Relaxed surfaces of Pt3Mg2O10H4 (R-3)

Miller indices refer to the conventional cell with roughly a = 29.8 Å, c = 3.1 Å. A slab's termination, or an adsorbate's site, needn't be the most stable one. Unless it was free, the lattice is the bulk crystal's, which may come from another functional.

A (16-71) slab (60 H, 30 Mg, 150 O and 45 Pt atoms), relaxed in r2SCAN with the first 152 atoms held:
285
Lattice="17.954 0 0 -5.8081 18.1899 0 0 0 29.2777" pbc="T T F"
Pt 7.325 2.405 11.419
Mg -3.134 16.981 11.36
H -0.034 0.305 11.452
Mg 15.47 1.355 11.468
H 8.144 17.286 11.625
O 8.908 1.216 11.753
O 0.893 5.039 11.758
O 7.171 9.732 11.75
Pt 9.419 13.955 11.832
O 17.081 0.117 11.883
O 16.811 2.948 11.896
O 8.744 3.798 11.92
H -0.395 2.357 12.023
O -1.678 6.034 12.098
O 5.287 7.469 12.138
O 0.133 8.083 12.075
H -0.542 17.473 12.05
H 1.906 0.882 12.208
O -2.227 9.159 12.214
O -0.386 11.08 12.249
Pt 10.335 2.578 12.273
H 0.81 4.275 12.337
Pt 7.431 11.673 12.273
O -2.706 12.266 12.296
O -0.865 14.188 12.332
O 9.575 15.878 12.407
O -1.414 17.313 12.447
H 3.111 2.799 12.523
H 15.404 5.874 12.495
O -3.225 15.263 12.47
O 11.927 1.359 12.625
O 3.859 2.208 12.649
O 3.589 5.04 12.662
Pt 5.443 9.392 12.713
O 1.823 0.118 12.787
O 11.762 3.941 12.792
O 7.691 13.614 12.795
H 6.718 6.061 12.921
Pt 13.345 2.752 13.126
Mg 5.2 3.802 13.078
H 2.75 4.852 13.094
Mg 0.042 6.365 13.185
Mg 3.592 7.035 13.202
O 5.669 11.347 13.239
O 12.075 16.038 13.269
O 6.893 2.688 13.365
Pt -0.589 9.442 13.392
H 12.796 15.402 13.411
O 14.983 1.56 13.461
O 6.593 5.315 13.53
Pt -1.093 12.533 13.495
O 14.682 4.188 13.625
H 2.972 9.663 13.58
Pt -1.597 15.623 13.599
O 3.692 9.028 13.721
Mg 3.579 0.51 13.805
O 10.098 13.718 13.752
Mg 12.175 18.031 13.788
H 0.871 2.024 13.897
Mg 16.376 3.074 13.913
Pt 8.231 4.124 13.864
H 14.858 0.815 14.07
O 9.813 2.935 14.199
O 1.798 6.758 14.203
O 8.076 11.451 14.195
O 0.032 1.836 14.328
O -0.238 4.667 14.341
Pt 10.324 15.673 14.277
O 9.649 5.517 14.365
H 6.171 1.002 14.495
H 0.511 4.076 14.468
O -0.773 7.753 14.543
O 1.038 9.802 14.521
O 6.192 9.188 14.584
H 2.812 2.601 14.653
Pt 11.24 4.297 14.718
O -1.321 10.878 14.659
O 0.519 12.799 14.694
Pt 8.336 13.392 14.718
O -1.8 13.985 14.741
H 1.715 5.994 14.782
O 0.04 15.907 14.777
O 5.3 0.842 14.892
H -1.644 7.593 14.94
O -2.32 16.982 14.915
O 10.48 17.597 14.852
H 4.016 4.518 14.968
O 12.832 3.078 15.07
O 4.765 3.927 15.095
O 4.495 6.758 15.107
O 2.729 1.837 15.232
O 12.668 5.66 15.237
Pt 6.348 11.111 15.158
O 8.596 15.333 15.24
H 7.623 7.78 15.366
Mg 6.105 5.521 15.523
H 3.656 6.571 15.539
Pt 14.25 4.471 15.571
Mg 0.948 8.084 15.631
Mg 4.498 8.754 15.647
O 6.574 13.066 15.684
O -4.973 17.756 15.714
O 7.799 4.407 15.81
Pt 0.316 11.161 15.837
O 15.888 3.279 15.906
Pt -0.188 14.252 15.94
H -4.253 17.121 15.856
O 7.498 7.034 15.975
H 3.877 11.382 16.025
Pt -0.692 17.342 16.044
O 15.588 5.907 16.07
Mg 0.935 1.56 16.233
O 4.597 10.747 16.166
O 11.004 15.437 16.197
Mg 4.485 2.229 16.25
H 1.777 3.743 16.342
Pt 9.136 5.843 16.31
Mg -0.673 4.792 16.358
H 15.763 2.534 16.515
O 10.719 4.654 16.644
O 2.704 8.477 16.648
O 8.982 13.17 16.64
Pt 11.23 17.392 16.722
O 0.938 3.555 16.774
O 0.668 6.386 16.786
O 10.554 7.236 16.811
H 7.077 2.721 16.941
H 1.416 5.795 16.913
O 0.133 9.472 16.989
O 7.098 10.907 17.029
O 1.944 11.521 16.966
H 3.717 4.32 17.099
O -0.416 12.597 17.104
O 1.424 14.518 17.139
Pt 12.146 6.016 17.163
H 2.621 7.713 17.227
Pt 9.242 15.111 17.163
O -0.895 15.704 17.187
O 0.945 17.626 17.222
O 17.194 1.126 17.297
O 6.205 2.56 17.337
O 4.394 0.511 17.36
H 4.922 6.237 17.413
H -0.739 9.312 17.385
O 13.737 4.797 17.515
O 5.67 5.646 17.54
O 5.4 8.477 17.552
Pt 7.254 12.83 17.604
O 3.634 3.556 17.678
O 13.573 7.379 17.682
O 9.502 17.052 17.686
H 8.528 9.499 17.811
H -2.717 13.572 7.005
H 12.185 14.522 7.103
O 14.913 7.392 7.591
O 14.31 10.528 7.575
O -3.495 13.635 7.563
O 12.009 14.998 7.919
H 10.559 11.82 8.013
Pt 15.861 5.928 8.226
O 10.051 12.591 8.277
Pt 14.512 8.897 8.644
H 10.977 16.65 8.669
H 15.902 3.374 8.818
O 8.026 10.381 8.759
Pt -3.571 11.988 8.771
O 13.161 0.929 8.851
Mg 10.401 14.458 8.946
Mg -4.261 14.995 8.94
O 16.416 4.179 9
Mg 8.976 18.054 9.115
O 6.034 8.099 9.236
H 3.283 0.089 9.254
H 16.909 1.359 9.291
O 10.227 16.513 9.265
O 3.988 6.027 9.413
Pt 8.456 12.128 9.418
O 15.966 1.356 9.453
H -1.542 15.506 9.528
O 7.963 2.079 9.591
H 2.31 2.951 9.556
O -0.816 6.453 9.638
H -4.907 17.358 9.717
Pt 9.504 0.956 9.837
Pt 6.454 9.854 9.839
O -1.168 9.418 9.94
O -1.899 12.45 9.866
O -2.431 15.514 9.897
O 14.267 10.429 9.998
O 8.699 14.085 9.958
O 14.644 7.708 10.106
O -4.199 13.414 10.121
O 3.126 0.37 10.158
O 2.887 3.292 10.242
O -4.894 16.547 10.239
O 5.22 18.004 10.158
Pt 4.466 7.564 10.305
O 10.986 2.301 10.377
H 5.914 4.267 10.397
O 6.741 11.842 10.393
Pt 12.489 1.024 10.627
Mg 4.295 1.916 10.716
Mg -0.909 4.679 10.808
Mg 2.715 5.188 10.762
O 4.72 9.55 10.834
O 11.182 14.321 10.846
Pt -1.539 7.786 10.935
O 5.711 3.585 11.049
H 11.909 13.699 11.021
O 8.289 18.008 10.999
Pt -2.016 10.781 11.058
O 6.013 1.025 11.216
O 13.803 2.442 11.219
H 2.01 7.832 11.211
Pt -2.551 13.877 11.164
O 9.18 12.014 11.297
Mg 11.247 16.351 11.269
O 2.727 7.193 11.359
Pt 15.141 6.194 18.003
O 1.791 1.394 18.093
Mg 6.958 7.248 18.051
H 4.687 8.196 18.133
Mg 1.893 9.798 18.09
Mg 5.445 10.423 18.141
O 7.497 14.771 18.143
O 8.644 6.121 18.22
H 2.469 0.733 18.289
Pt 1.298 12.956 18.295
O -1.17 5.008 18.364
O -1.436 7.615 18.418
O 8.387 8.786 18.45
H 4.693 13.021 18.353
Pt 0.655 15.986 18.422
Pt 5.978 0.889 18.536
Mg 5.444 3.869 18.575
O 5.482 12.465 18.565
O 11.944 17.237 18.608
Mg 1.804 3.391 18.67
Pt 9.989 7.552 18.724
Mg 0.352 6.607 18.866
H -1.367 4.304 18.995
O 3.054 13.223 19.008
O 9.928 14.941 19.045
Pt 0.028 1.039 19.134
O 11.552 6.34 19.062
O 11.401 8.895 19.077
O 1.799 5.269 19.182
O 1.542 8.216 19.223
O 3.664 10.143 19.162
O 7.959 12.694 19.485
O 0.505 14.323 19.452
Pt 12.876 7.776 19.627
H 3.615 9.306 19.638
O 1.223 11.34 19.614
Pt 10.202 16.929 19.595
O 0.134 17.427 19.603
O 5.682 2.268 19.793
H 2.376 5.625 19.858
O 0.474 2.615 19.99
O 14.6 6.58 19.959
O 6.542 7.411 20.032
Pt 8.213 14.649 20.022
O 14.267 9.127 20.132
O 6.375 10.336 20.114
H 0.376 11.401 20.065
O 16.409 0.508 20.189
Pt -2.125 8.115 20.203
H 1.367 8.336 20.159
Mg 3.146 11.743 20.208
Mg 7.763 8.928 20.412
Mg 6.229 12.347 20.469
H 6.803 6.648 20.552
O 9.357 7.604 20.592
H 5.637 10.006 20.64
O -0.447 7.08 20.728
O 8.63 16.409 20.671
O 6.631 14.195 21.183
H -0.683 6.448 21.414
O 12.238 7.992 21.446
H 6.089 14.966 21.37
O 4.545 11.97 21.508
Pt 10.513 8.549 21.808
O 8.75 9.457 22.105
H 4.423 12.482 22.308
H 8.739 10.141 22.775

A (24-61) slab (48 H, 24 Mg, 120 O and 36 Pt atoms), relaxed in r2SCAN with the first 102 atoms held:
228
Lattice="17.3086 0 0 -7.5273 17.5484 0 0 0 26.918" pbc="T T F"
H 1.857 1.187 11.344
O -4.03 15.203 11.285
O -6.71 15.936 11.291
O 5.638 16.89 11.322
O 7.833 0.19 11.359
O 8.891 13.477 11.384
O 3.591 6.05 11.501
O 5.277 8.496 11.499
O 7.106 10.962 11.463
O 2.635 0.66 11.551
O 12.585 1.916 11.564
O 7.391 2.731 11.62
H 9.644 12.903 11.6
O 2.086 3.449 11.657
Mg -1.613 4.41 11.716
H 5.503 16.1 11.871
Mg 14.323 0.946 12.044
H 1.217 3.159 11.951
Pt -2.57 7.398 11.971
Mg 8.718 15.435 12.005
Pt 9.03 1.643 12.144
Pt -3.388 10.417 12.144
Pt 5.266 10.417 12.144
Pt 7.06 12.894 12.107
Mg 3.737 2.341 12.245
Pt 3.473 7.941 12.182
H 16.843 0.127 12.338
Mg 1.815 5.399 12.284
Pt -4.206 13.437 12.318
H 5.029 4.734 12.418
Mg -5.163 16.425 12.573
O 8.446 17.386 12.632
O 10.669 0.555 12.669
O 5.475 1.371 12.725
O 15.425 2.626 12.738
H 0.889 7.932 12.689
O 3.427 9.873 12.826
O 5.256 12.339 12.79
O 6.942 14.785 12.788
H 16.203 2.1 12.945
O 10.227 3.097 12.93
O 1.642 7.358 12.905
O 4.895 3.945 12.967
O -0.066 4.899 12.998
O 14.563 5.632 13.004
O -3.613 8.681 13.183
H 13.664 5.369 13.261
O -1.162 7.836 13.342
O -4.405 11.721 13.34
H 1.281 0.833 13.396
Pt 11.857 2.039 13.437
Pt 6.579 2.89 13.481
H -0.154 4.097 13.522
O -1.996 10.757 13.578
O -5.238 14.642 13.576
O -2.788 13.797 13.735
H -2.756 17.109 13.657
O 1.193 0.031 13.92
O -3.655 16.846 13.914
O 13.541 0.985 13.951
O 8.209 1.833 13.988
H 2.233 2.83 13.973
O 9.267 15.12 14.013
O 3.967 7.694 14.13
O 5.653 10.139 14.128
O 7.482 12.605 14.092
O 3.011 2.303 14.18
O 12.961 3.559 14.193
O 7.767 4.374 14.249
H 10.019 14.546 14.229
O 2.462 5.092 14.286
Mg -1.237 6.053 14.345
H 13.406 0.195 14.5
H 1.593 4.802 14.58
Pt -2.194 9.041 14.6
Mg 9.094 17.079 14.634
Mg 14.699 2.589 14.673
Pt 7.436 14.537 14.736
Pt 9.406 3.286 14.774
Pt 3.848 9.585 14.811
Pt -3.012 12.061 14.774
Pt 5.642 12.061 14.774
Mg 4.112 3.984 14.874
Mg 2.19 7.043 14.913
Pt -3.83 15.08 14.947
H -0.09 1.77 14.967
H 5.405 6.378 15.047
Mg 2.74 0.52 15.202
O 16.349 1.481 15.261
O 11.045 2.199 15.298
H 1.265 9.576 15.318
O 5.85 3.014 15.354
O -1.508 4.27 15.367
O 5.631 13.982 15.419
O 7.317 16.428 15.417
O 2.017 9.001 15.534
O 3.802 11.517 15.455
H -0.73 3.743 15.574
O 10.603 4.74 15.559
O 5.27 5.588 15.596
O 0.309 6.542 15.627
O -2.37 7.276 15.633
H 4.667 1.125 7.222
O 4.387 0.416 7.808
H 10.411 13.891 7.865
O 14.423 4.408 8.029
H -3.659 13.378 8.025
H -5.282 16.456 8.026
O 14.098 7.354 8.294
H 1.272 1.507 8.352
O -3.894 10.395 8.437
H 8.937 11.059 8.42
O 2.825 4.677 8.536
Pt -1.481 16.988 8.472
O 8.323 11.767 8.629
O -4.457 13.381 8.558
O 6.497 9.374 8.715
O 10.077 14.287 8.672
O 0.157 16.098 8.661
O 4.687 6.912 8.779
O 7.087 0.997 9.019
O -5.208 16.483 8.982
O 12.542 0.541 9.08
O 1.678 1.836 9.157
Mg 14.863 2.865 9.195
H 8.789 15.854 9.306
Pt 14.161 5.688 9.357
Mg 8.415 13.62 9.417
Mg 3.246 0.596 9.538
Pt 4.836 8.665 9.517
Pt 13.462 8.698 9.492
Pt 6.643 11.117 9.505
Mg 6.5 16.933 9.524
Mg 1.411 3.723 9.614
Pt 3.038 6.19 9.575
Pt 1.299 17.473 9.56
Pt -4.552 11.709 9.667
H 4.777 3.058 9.788
Mg -5.586 14.711 9.784
O 7.969 15.649 9.779
O 2.888 16.559 9.944
H 16.062 0.712 9.994
O 15.15 1.017 9.95
O -0.612 3.396 10.076
H 0.482 6.233 10.078
O 3.01 8.149 10.232
O 4.837 10.632 10.199
O 6.607 13.061 10.157
O -2.456 17.278 10.179
O 9.904 1.476 10.322
O 4.546 2.297 10.335
H -0.434 2.493 10.36
O 1.189 5.634 10.354
O 14.053 4 10.583
O -1.683 6.204 10.632
O 13.274 7.036 10.633
H -6.647 16.595 10.587
Pt 11.543 0.41 10.744
O 12.514 10.05 10.763
Pt 6.213 1.242 10.872
H 13.169 3.735 10.886
O -2.442 9.111 10.917
O -5.573 13 10.925
H -3.123 15.425 11.04
O -3.209 12.157 11.089
O -3.191 10.321 15.829
H 14.031 7.053 15.878
H 5.267 1.194 16.032
Pt 12.223 3.688 16.046
O -0.827 9.478 15.993
O -3.959 13.367 16.001
Pt 6.892 4.519 16.174
O -1.606 12.428 16.155
O 4.383 0.93 16.335
H 0.246 5.883 16.331
O -2.366 15.442 16.285
O -4.718 16.274 16.286
H 1.561 2.437 16.558
O 13.89 2.633 16.583
O 8.532 3.454 16.596
O 9.719 16.844 16.564
O 13.364 5.2 16.739
O 6.072 11.846 16.719
O 7.898 14.329 16.686
O 1.739 1.534 16.842
O 4.302 9.417 16.761
H -6.882 16.245 16.84
H 2.373 4.218 16.924
O 3.286 3.912 16.968
O 8.02 5.92 16.974
H 13.659 1.872 17.13
O 2.94 6.829 17.139
Mg -0.815 7.767 17.134
Mg -0.284 1.206 17.304
Pt -1.848 10.769 17.251
Pt 7.87 16.288 17.343
Mg 15.19 4.333 17.38
Pt 9.609 5.005 17.358
Mg 4.409 5.545 17.394
Pt 4.266 11.361 17.413
Pt -2.554 13.78 17.426
Pt 6.073 13.813 17.401
Mg 2.494 8.858 17.501
H 2.119 6.624 17.612
Pt -3.253 16.79 17.561
Mg 3.572 2.064 17.723
O -0.551 3.093 17.761
O 5.894 4.389 17.838
O 11.349 3.933 17.899
O -1.192 5.995 17.936
O 6.222 15.566 18.139
O 0.831 8.191 18.246
O 4.412 13.104 18.203
O 10.751 6.38 18.257
O 2.585 10.712 18.289
O 15.611 0.253 18.382
Pt 12.39 5.49 18.446
O -1.943 9.097 18.36
H 1.971 11.42 18.498
O -2.506 12.083 18.481
H -0.145 3.422 18.566
O -3.19 15.124 18.624
O 4.012 0.522 18.889
H -1.118 6.022 18.892
H -2.742 9.1 18.893
O 14.048 4.514 19.11
H 0.497 8.587 19.053
H 13.768 3.804 19.696

A (4-3-11) slab (48 H, 24 Mg, 120 O and 36 Pt atoms), relaxed in r2SCAN with the first 96 atoms held:
228
Lattice="17.3086 0 0 7.903 16.121 0 0 0 27.4266" pbc="T T F"
O 11.401 8.436 11.338
O 16.491 2.382 11.375
Mg 18.372 3.253 11.38
H 8.141 10.54 11.382
H 20.933 13.362 11.479
O 13.002 15.49 11.548
O 15.02 4.994 11.642
H 8.808 14.631 11.598
Pt 8.654 0 11.662
H 16.403 1.49 11.725
O 10.192 11.128 11.681
O 12.21 0.631 11.776
H 4.278 2.759 11.845
H 17.07 5.582 11.942
Mg 6.84 12.868 11.944
O 8.721 13.739 11.949
O 13.81 7.685 11.986
O 22.372 11.853 12.021
O 4.143 1.854 12.171
Pt 19.654 6 12.228
O 4.15 6.878 12.171
O 18.196 15.064 12.245
O 17.823 5.073 12.285
O 12.642 10.509 12.278
Mg 21.851 15.799 12.289
H 1.481 0.388 12.498
Mg 14.944 3.143 12.516
H 12.298 13.682 12.484
O 11.4 13.32 12.55
Pt 5.828 0.824 12.733
Pt 13.612 5.858 12.793
H 24.37 15.086 12.786
O 10.162 16.036 12.807
O 9.476 1.393 12.884
O 23.501 14.678 12.851
O 5.603 9.527 13.043
O 19.233 7.786 13.142
Pt 12.418 8.657 13.093
Pt 21.072 8.657 13.093
O 1.335 2.635 13.334
O 15.36 15.92 13.302
O 14.674 1.278 13.378
H 17.775 2.228 13.399
Pt 11.224 11.456 13.392
Pt 11.105 0.368 13.453
O 13.436 3.994 13.635
H 15.452 0.804 13.688
H 12.537 3.632 13.701
Mg 9.892 14.17 13.67
Mg 2.985 1.514 13.897
O 6.64 2.25 13.94
O 12.193 6.805 13.907
O 7.013 12.24 13.9
O 20.686 10.436 14.014
Pt 22.49 11.313 13.957
O 20.693 15.459 14.014
O 16.115 3.574 14.237
Mg 17.996 4.446 14.242
O 19.773 5.461 14.164
O 11.026 9.629 14.199
H 7.765 11.732 14.243
H 20.558 14.555 14.341
O 4.723 0.561 14.409
Pt 8.279 1.192 14.524
O 14.644 6.186 14.504
O 9.816 12.32 14.543
H 8.433 15.823 14.46
O 11.834 1.824 14.638
H 16.028 2.683 14.587
H 3.902 3.951 14.706
H 16.695 6.774 14.804
O 13.435 8.877 14.848
Mg 23.773 14.06 14.805
O 8.345 14.932 14.81
O 21.996 13.045 14.883
O 3.768 3.047 15.033
O 21.083 8.07 15.033
O 9.918 0.135 15.107
O 17.448 6.266 15.147
Pt 19.279 7.193 15.09
O 12.267 11.701 15.14
Mg 13.572 0.871 15.15
H 11.923 14.874 15.346
H 1.106 1.581 15.359
Mg 14.568 4.336 15.377
O 11.024 14.512 15.412
H 16.091 0.157 15.648
Pt 5.452 2.017 15.594
O 1.884 1.107 15.669
O 9.1 2.586 15.745
Pt 13.236 7.05 15.655
O 23.125 15.871 15.713
O 22.536 10.72 15.905
O 18.857 8.979 16.004
Pt 12.042 9.849 15.954
Pt 20.697 9.849 15.954
H 2.343 0.47 6.469
H 22.092 13.658 6.784
O 17.987 14.97 7.23
Pt 19.837 14.743 7.321
O 2.393 0.39 7.422
O 21.793 14.275 7.454
H 16.952 0.66 7.89
O 3.274 3.321 8.207
Mg 11.584 15.357 8.326
O 7.468 0.05 8.41
H 9.627 12.123 8.399
Mg 1.708 2.037 8.455
O 17.103 1.302 8.587
O 15.005 3.666 8.616
O 13.179 14.371 8.842
Pt 16.904 15.017 8.784
H 4.728 1.62 8.954
H 17.686 4.436 8.999
O 8.96 12.43 9.016
O 20.385 15.642 8.962
O 14.027 6.388 9.11
Mg 7.164 11.775 9.227
O 4.542 0.745 9.327
O 4.588 5.753 9.293
O 5.429 10.894 9.314
O 18.329 3.835 9.394
Pt 2.91 4.726 9.373
O 12.84 9.203 9.389
Mg 22.113 14.579 9.412
H 12.583 12.448 9.456
H 9.572 15.079 9.518
Mg 15.479 1.963 9.588
O 11.723 12.026 9.623
O 18.291 13.904 9.609
H 7.306 14.059 9.622
Pt 14.091 15.75 9.828
Pt 14.08 4.595 9.925
O 23.827 13.566 9.879
O 10.434 14.868 9.894
O 9.822 0.237 10.053
Pt 12.849 7.409 10.218
H 0.973 1.057 10.269
O 19.716 6.543 10.255
Pt 4.267 7.386 10.261
O 14.99 0.089 10.351
O 5.987 8.326 10.362
O 15.708 14.743 10.433
O 1.811 1.503 10.459
Pt 11.685 10.237 10.532
H 23.757 15.816 10.51
Pt 19.316 15.279 10.585
Mg 10.209 12.915 10.666
H 13.021 2.368 10.83
O 13.924 2.719 10.786
Pt 5.562 10.096 11.045
Mg 3.332 0.302 11.05
O 7.02 1.061 11.094
O 12.629 5.566 11.05
O 21.082 9.216 11.139
O 7.382 11.044 11.059
O 21.015 14.254 11.104
O 2.867 4.311 11.309
O 7.065 0.992 16.144
O 14.394 2.48 16.148
Pt 10.868 12.666 16.233
Pt 10.775 1.637 16.334
O 18.277 3.923 16.286
H 17.491 3.429 16.545
H 12.205 4.652 16.489
O 13.048 5.183 16.455
Mg 9.444 15.41 16.508
H 15.14 2.092 16.622
O 20.273 11.616 16.667
O 11.85 8.006 16.785
O 12.432 0.62 16.929
Mg 2.51 2.742 16.93
O 6.334 3.376 16.87
Pt 22.038 12.415 16.857
O 23.871 13.42 16.854
O 19.328 6.676 17.022
O 11.675 3.12 17.143
Mg 17.498 5.758 17.091
O 10.692 10.847 17.067
O 4.314 1.73 17.246
H 7.294 12.913 17.231
O 15.723 4.842 17.276
H 20.133 15.874 17.309
Pt 8.048 2.305 17.439
O 14.215 7.373 17.388
O 9.511 13.519 17.41
H 16.989 0.813 17.712
O 13.055 10.146 17.66
H 15.737 4.037 17.81
O 20.747 9.216 17.849
Mg 23.278 15.277 17.769
O 7.934 16.038 17.804
O 9.645 1.438 17.927
Mg 13.328 2.286 17.896
H 3.715 4.965 17.919
O 11.9 12.987 17.941
O 21.506 14.086 17.88
H 3.652 0.024 17.991
H 16.373 7.954 18.042
Pt 18.918 8.407 17.996
O 3.569 4.032 18.117
O 10.66 15.791 18.1
Mg 13.986 5.529 18.224
O 17.16 7.421 18.219
O 14.814 1.022 18.376
Pt 5.278 2.992 18.469
Pt 12.812 8.361 18.52
O 22.187 11.45 18.565
O 1.509 2.241 18.702
Pt 11.67 11.174 18.819
O 6.91 2.292 19.076
O 13.879 3.771 19.09
Pt 10.5 13.978 19.081
Pt 20.521 10.748 19.167
Mg 1.34 0.419 19.262
H 15.054 1.072 19.304
H 1.678 3.007 19.253
O 18.919 9.672 19.399
O 12.803 6.598 19.474
O 11.698 9.398 19.69
Pt 21.48 13.747 19.829
O 23.163 14.8 19.765
H 11.96 6.413 19.893
H 13.624 3.755 20.012
O 10.553 12.222 19.959
O 20.406 12.287 20.223
H 23.809 14.46 20.393
O 9.619 14.982 20.397

A (4-3-11) slab (48 H, 24 Mg, 120 O and 36 Pt atoms), relaxed in r2SCAN with the first 96 atoms held:
228
Lattice="17.3086 0 0 7.903 16.121 0 0 0 27.4266" pbc="T T F"
O 11.401 8.436 11.338
O 16.491 2.382 11.375
Mg 18.372 3.253 11.38
H 8.141 10.54 11.382
H 20.933 13.362 11.479
O 13.002 15.49 11.548
O 15.02 4.994 11.642
H 8.808 14.631 11.598
Pt 8.654 0 11.662
H 16.403 1.49 11.725
O 10.192 11.128 11.681
O 12.21 0.631 11.776
H 4.278 2.759 11.845
H 17.07 5.582 11.942
Mg 6.84 12.868 11.944
O 8.721 13.739 11.949
O 13.81 7.685 11.986
O 22.372 11.853 12.021
O 4.143 1.854 12.171
Pt 19.654 6 12.228
O 4.15 6.878 12.171
O 18.196 15.064 12.245
O 17.823 5.073 12.285
O 12.642 10.509 12.278
Mg 21.851 15.799 12.289
H 1.481 0.388 12.498
Mg 14.944 3.143 12.516
H 12.298 13.682 12.484
O 11.4 13.32 12.55
Pt 5.828 0.824 12.733
Pt 13.612 5.858 12.793
H 24.37 15.086 12.786
O 10.162 16.036 12.807
O 9.476 1.393 12.884
O 23.501 14.678 12.851
O 5.603 9.527 13.043
O 19.233 7.786 13.142
Pt 12.418 8.657 13.093
Pt 21.072 8.657 13.093
O 1.335 2.635 13.334
O 15.36 15.92 13.302
O 14.674 1.278 13.378
H 17.775 2.228 13.399
Pt 11.224 11.456 13.392
Pt 11.105 0.368 13.453
O 13.436 3.994 13.635
H 15.452 0.804 13.688
H 12.537 3.632 13.701
Mg 9.892 14.17 13.67
Mg 2.985 1.514 13.897
O 6.64 2.25 13.94
O 12.193 6.805 13.907
O 7.013 12.24 13.9
O 20.686 10.436 14.014
Pt 22.49 11.313 13.957
O 20.693 15.459 14.014
O 16.115 3.574 14.237
Mg 17.996 4.446 14.242
O 19.773 5.461 14.164
O 11.026 9.629 14.199
H 7.765 11.732 14.243
H 20.558 14.555 14.341
O 4.723 0.561 14.409
Pt 8.279 1.192 14.524
O 14.644 6.186 14.504
O 9.816 12.32 14.543
H 8.433 15.823 14.46
O 11.834 1.824 14.638
H 16.028 2.683 14.587
H 3.902 3.951 14.706
H 16.695 6.774 14.804
O 13.435 8.877 14.848
Mg 23.773 14.06 14.805
O 8.345 14.932 14.81
O 21.996 13.045 14.883
O 3.768 3.047 15.033
O 21.083 8.07 15.033
O 9.918 0.135 15.107
O 17.448 6.266 15.147
Pt 19.279 7.193 15.09
O 12.267 11.701 15.14
Mg 13.572 0.871 15.15
H 11.923 14.874 15.346
H 1.106 1.581 15.359
Mg 14.568 4.336 15.377
O 11.024 14.512 15.412
H 16.091 0.157 15.648
Pt 5.452 2.017 15.594
O 1.884 1.107 15.669
O 9.1 2.586 15.745
Pt 13.236 7.05 15.655
O 23.125 15.871 15.713
O 22.536 10.72 15.905
O 18.857 8.979 16.004
Pt 12.042 9.849 15.954
Pt 20.697 9.849 15.954
H 2.33 0.455 6.473
H 22.035 13.606 6.834
O 17.996 15.052 7.223
Pt 19.84 14.817 7.324
O 2.389 0.383 7.426
O 21.782 14.284 7.463
H 16.952 0.665 7.886
O 3.284 3.311 8.22
Mg 11.581 15.349 8.33
H 9.624 12.122 8.393
O 15.328 16.113 8.363
Mg 1.712 2.034 8.457
O 17.103 1.305 8.585
O 15 3.665 8.617
Pt 16.894 15.026 8.771
O 13.169 14.359 8.861
H 4.714 1.615 8.95
H 17.695 4.439 8.997
O 8.961 12.422 9.017
O 20.403 15.682 8.978
O 14.026 6.388 9.112
Mg 7.162 11.776 9.226
O 4.533 0.741 9.328
O 4.595 5.749 9.3
O 5.431 10.894 9.31
O 18.333 3.834 9.394
Pt 2.917 4.724 9.377
O 12.839 9.203 9.392
Mg 22.112 14.584 9.418
H 12.581 12.454 9.46
H 9.566 15.085 9.518
Mg 15.481 1.959 9.59
O 11.723 12.026 9.626
O 18.307 13.923 9.577
H 7.304 14.063 9.617
Pt 14.087 15.75 9.83
Pt 14.079 4.595 9.925
O 23.827 13.568 9.877
O 10.425 14.867 9.896
O 9.835 0.246 10.064
Pt 12.849 7.41 10.219
H 0.97 1.056 10.271
O 19.717 6.541 10.255
Pt 4.269 7.388 10.261
O 14.998 0.09 10.36
O 5.987 8.328 10.357
O 15.708 14.751 10.431
O 1.808 1.502 10.462
Pt 11.684 10.24 10.533
H 23.761 15.812 10.522
Pt 19.316 15.285 10.585
Mg 10.202 12.917 10.662
H 13.021 2.365 10.827
O 13.923 2.72 10.786
Mg 3.332 0.3 11.05
O 12.629 5.567 11.05
Pt 5.562 10.098 11.045
O 7.022 1.059 11.091
O 21.083 9.218 11.14
O 7.383 11.046 11.06
O 21.017 14.255 11.105
O 2.868 4.309 11.313
O 7.066 0.994 16.147
O 14.391 2.482 16.147
Pt 10.868 12.667 16.233
Pt 10.773 1.633 16.334
O 18.276 3.922 16.286
H 17.493 3.424 16.546
H 12.203 4.659 16.487
O 13.047 5.184 16.457
Mg 9.443 15.411 16.508
H 15.137 2.093 16.621
O 20.272 11.618 16.664
O 11.85 8.007 16.786
O 12.431 0.618 16.929
Mg 2.512 2.744 16.929
O 6.335 3.377 16.866
Pt 22.038 12.416 16.856
O 23.871 13.42 16.855
O 19.328 6.674 17.022
O 11.67 3.115 17.146
Mg 17.5 5.757 17.091
O 10.693 10.847 17.067
O 4.315 1.729 17.246
H 7.292 12.912 17.233
O 15.722 4.841 17.28
H 20.137 15.869 17.306
Pt 8.042 2.298 17.435
O 14.214 7.372 17.388
O 9.515 13.519 17.412
H 16.982 0.809 17.719
O 13.057 10.145 17.658
H 15.742 4.033 17.808
O 20.745 9.215 17.85
Mg 23.276 15.275 17.768
O 7.936 16.036 17.809
O 9.639 1.425 17.924
Mg 13.326 2.283 17.895
H 3.715 4.969 17.911
O 11.904 12.987 17.94
O 21.503 14.092 17.872
H 3.654 0.029 17.986
H 16.372 7.951 18.041
Pt 18.917 8.405 17.997
O 3.569 4.037 18.113
O 10.663 15.792 18.097
Mg 13.99 5.526 18.227
O 17.158 7.418 18.219
O 14.823 1.029 18.37
Pt 5.275 2.994 18.47
Pt 12.815 8.361 18.52
O 22.18 11.453 18.568
O 1.514 2.244 18.702
Pt 11.675 11.176 18.819
O 6.905 2.275 19.07
O 13.869 3.769 19.092
Pt 10.508 13.982 19.08
Pt 20.513 10.75 19.164
Mg 1.345 0.423 19.261
H 15.058 1.075 19.299
H 1.687 3.01 19.252
O 18.915 9.671 19.398
O 12.811 6.601 19.478
O 11.707 9.402 19.69
Pt 21.463 13.752 19.822
O 23.146 14.807 19.764
H 11.97 6.416 19.901
H 13.61 3.753 20.013
O 10.563 12.226 19.96
O 20.387 12.294 20.214
H 23.784 14.471 20.401
O 9.636 14.988 20.398
